Relaxed crystal structures

Sr2FeInO5 (Ima2), relaxed in r2SCAN:
{"group": "Ima2", "cell": {"a": 15.25, "b": 6.006, "c": 5.781}, "sites": [["Sr", "8c", 0.1132, 0.0193, 0.498], ["In", "4a", 0, 0, 0.0071], ["Fe", "4b", 0.25, 0.929, 0.9756], ["O", "8c", 0.9836, 0.2545, 0.2536], ["O", "8c", 0.1461, 0.0759, 0.0356], ["O", "4b", 0.25, 0.8364, 0.6592]]}

Sr2FeInO5 (Ima2), relaxed in r2SCAN:
{"group": "Ima2", "cell": {"a": 16.547, "b": 5.59, "c": 5.494}, "sites": [["Sr", "8c", 0.1041, 0.0127, 0.498], ["Fe", "4a", 0, 0, 0.0017], ["In", "4b", 0.25, 0.9455, 0.9551], ["O", "8c", 0.9948, 0.2517, 0.251], ["O", "8c", 0.1321, 0.0359, 0.0161], ["O", "4b", 0.25, 0.9155, 0.5697]]}

Sr2MnInO5 (Ima2), relaxed in r2SCAN:
{"group": "Ima2", "cell": {"a": 17.413, "b": 5.348, "c": 5.317}, "sites": [["Sr", "8c", 0.1073, 0.0057, 0.498], ["Mn", "4a", 0, 0, -0.0002], ["In", "4b", 0.25, 0.954, 0.9552], ["O", "8c", 0.9978, 0.2507, 0.2494], ["O", "8c", 0.1352, 0.0185, 0.0092], ["O", "4b", 0.25, 0.936, 0.5516]]}

Sr2CoInO5 (Ima2), relaxed in r2SCAN:
{"group": "Ima2", "cell": {"a": 17.307, "b": 5.326, "c": 5.297}, "sites": [["Sr", "8c", 0.1063, 0.0058, 0], ["Co", "4a", 0, 0, 0.498], ["In", "4b", 0.25, 0.5462, 0.0437], ["O", "4b", 0.25, 0.5614, 0.4488], ["O", "8c", 0.0017, 0.7494, 0.2487], ["O", "8c", 0.1346, 0.017, 0.489]]}

Sr2FeInO5 (Ima2), relaxed in BEEF-vdW:
{"group": "Ima2", "cell": {"a": 15.474, "b": 6.075, "c": 5.868}, "sites": [["Sr", "8c", 0.1141, 0.0177, 0.498], ["In", "4a", 0, 0, 0.0084], ["Fe", "4b", 0.25, 0.9302, 0.9786], ["O", "8c", 0.9821, 0.2546, 0.2551], ["O", "8c", 0.147, 0.0785, 0.0409], ["O", "4b", 0.25, 0.8366, 0.6624]]}

SrInCrO4 (Pnma), relaxed in r2SCAN:
{"group": "Pnma", "cell": {"a": 9.615, "b": 3.154, "c": 11.195}, "sites": [["Sr", "4c", 0.7608, 0.25, 0.6591], ["In", "4c", 0.4093, 0.25, 0.1067], ["Cr", "4c", 0.446, 0.25, 0.6077], ["O", "4c", 0.1865, 0.25, 0.1546], ["O", "4c", 0.1198, 0.25, 0.4748], ["O", "4c", 0.5285, 0.25, 0.7739], ["O", "4c", 0.4254, 0.25, 0.4307]]}

Sr2InRuO6 (P42/n), relaxed in r2SCAN:
{"group": "P4_2/n", "origin": 2, "cell": {"a": 8.01, "c": 8.124}, "sites": [["Sr", "2a", 0.25, 0.25, 0.25], ["Sr", "2b", 0.25, 0.25, 0.75], ["Sr", "4e", 0.75, 0.25, 0.2644], ["In", "4c", 0, 0, 0], ["Ru", "4d", 0, 0, 0.5], ["O", "8g", 0.2615, 0.0447, 0.0212], ["O", "8g", 0.9524, 0.2616, 0.0197], ["O", "8g", 0.9772, 0.9804, 0.2615]]}
